Relaxed structures: C2/c Nb2O5(111) on P21/m Zn3Mo2O9(10-2)

2 cells of Nb2O5(111) on 1 of Zn3Mo2O9(10-2), with [01-1] along [010]; the film is strained by +2.1% and −4.9% in the plane and +0.3% along its normal. The learned potential PET-MAD placed the film on the substrate, for up to three pairs of terminations. DFT then relaxed up to 6 Å on each side of the interface, with the rest of the substrate held and the rest of the film rigid, and the same atoms of each slab alone.

The strained slab of C2/c Nb2O5(111) alone (48 Nb and 120 O atoms), relaxed in r2SCAN+rVV10:
168
Lattice="7.0909 0 0 0 13.7823 0 0 0 33.6" pbc="T T F"
O 1.121 1.773 7.066
O 1.121 8.665 7.066
O 0.625 4.819 7.269
O 0.625 11.71 7.269
O 4.938 1.462 7.586
O 4.938 8.353 7.586
O 3.246 3.597 7.678
O 3.246 10.488 7.678
Nb 2.892 1.735 7.935
O 2.88 6.609 7.901
Nb 2.892 8.626 7.935
O 2.88 13.501 7.901
Nb 6.684 1.625 8.171
Nb 6.684 8.516 8.171
O 5.291 5.287 8.463
O 5.291 12.178 8.463
Nb 3.513 5.13 8.811
Nb 3.513 12.021 8.811
Nb 0.108 5.071 8.88
Nb 0.108 11.962 8.88
O 0.079 0.146 9.125
O 0.079 7.037 9.125
O 6.604 3.095 9.306
O 6.604 9.986 9.306
O 2.385 1.898 9.616
O 2.385 8.789 9.616
O 1.784 4.548 9.845
O 1.784 11.439 9.845
O 4.152 3.673 10.413
O 4.152 10.564 10.413
O 3.63 6.301 10.564
O 3.63 13.192 10.564
O 6.346 5.13 11.088
O 6.346 12.021 11.088
O 5.698 1.214 11.305
O 5.698 8.105 11.305
Nb 5.74 3.171 11.394
Nb 2.353 3.277 11.401
Nb 5.74 10.062 11.394
Nb 2.353 10.168 11.401
O 0.604 2.901 11.714
O 0.604 9.793 11.714
O 1.238 0.024 11.853
O 1.238 6.915 11.853
Nb 3.164 6.749 12.245
Nb 6.561 6.666 12.205
Nb 3.164 13.64 12.245
Nb 6.561 13.557 12.205
O 3.175 1.782 12.273
O 3.175 8.673 12.273
O 2.529 4.717 12.616
O 2.529 11.608 12.616
O 5.242 3.562 13.062
O 5.242 10.453 13.062
O 4.774 6.174 13.198
O 4.774 13.065 13.198
O 0.035 5.292 13.766
O 0.035 12.183 13.766
O 6.651 1.01 13.908
O 6.651 7.901 13.908
O 2.277 6.746 14.351
O 2.277 13.637 14.351
O 1.662 2.833 14.635
O 1.662 9.724 14.635
Nb 1.665 4.776 14.69
Nb 5.341 4.775 14.745
Nb 1.665 11.667 14.69
Nb 5.341 11.666 14.745
O 3.587 4.556 15.125
O 3.587 11.448 15.125
O 4.227 1.603 15.152
O 4.227 8.494 15.152
Nb 2.476 1.384 15.537
Nb 2.476 8.275 15.537
Nb 6.147 1.382 15.597
O 6.153 3.324 15.646
Nb 6.147 8.273 15.597
O 6.153 10.215 15.646
O 5.536 6.3 15.932
O 5.536 13.191 15.932
O 1.158 5.144 16.378
O 1.158 12.036 16.378
O 0.691 0.865 16.514
O 0.691 7.756 16.514
O 3.042 6.874 17.083
O 3.042 13.765 17.083
O 2.567 2.592 17.224
O 2.567 9.484 17.224
O 5.285 1.438 17.667
O 5.285 8.329 17.667
O 4.669 4.416 17.951
Nb 4.672 6.358 18.006
O 4.669 11.307 17.951
Nb 4.672 13.249 18.006
Nb 1.257 6.357 18.062
Nb 1.257 13.248 18.062
O 6.595 6.139 18.441
O 6.595 13.03 18.441
O 0.144 3.186 18.468
O 0.144 10.077 18.468
Nb 2.063 2.965 18.913
Nb 5.483 2.967 18.854
Nb 2.063 9.856 18.913
Nb 5.483 9.858 18.854
O 2.069 4.907 18.962
O 2.069 11.798 18.962
O 1.452 0.991 19.248
O 1.452 7.883 19.248
O 4.165 6.727 19.694
O 4.165 13.618 19.694
O 3.698 2.448 19.83
O 3.698 9.339 19.83
O 6.049 1.566 20.399
O 6.049 8.457 20.399
O 5.574 4.175 20.54
O 5.574 11.066 20.54
O 1.201 3.02 20.983
O 1.201 9.911 20.983
O 0.567 5.966 21.333
O 0.567 12.857 21.333
Nb 0.573 1.001 21.359
Nb 4.264 1.069 21.388
Nb 0.573 7.892 21.359
Nb 4.264 7.96 21.388
O 2.497 0.833 21.754
O 2.497 7.724 21.754
O 3.117 4.83 21.895
O 3.117 11.722 21.895
Nb 1.365 4.466 22.195
Nb 5.069 4.553 22.203
Nb 1.365 11.357 22.195
Nb 5.069 11.444 22.203
O 5.102 6.513 22.293
O 5.102 13.405 22.293
O 4.467 2.607 22.522
O 4.467 9.499 22.522
O 0.097 1.441 23.038
O 0.097 8.332 23.038
O 6.669 4.072 23.188
O 6.669 10.963 23.188
O 1.944 3.181 23.765
O 1.944 10.072 23.765
O 1.338 5.841 23.993
O 1.338 12.732 23.993
O 4.209 4.644 24.315
O 4.209 11.535 24.315
O 3.661 0.708 24.508
O 3.661 7.599 24.508
Nb 3.619 2.678 24.731
Nb 3.619 9.569 24.731
Nb 0.219 2.606 24.793
Nb 0.219 9.497 24.793
O 5.532 2.455 25.136
O 5.532 9.347 25.136
Nb 4.146 6.115 25.442
Nb 4.146 13.006 25.442
O 0.813 1.12 25.724
Nb 0.838 6 25.671
O 0.813 8.011 25.724
Nb 0.838 12.892 25.671
O 0.473 4.141 25.935
O 0.473 11.032 25.935
O 5.883 6.259 26.053
O 5.883 13.15 26.053
O 3.099 2.912 26.347
O 3.099 9.803 26.347
O 2.609 5.968 26.542
O 2.609 12.859 26.542
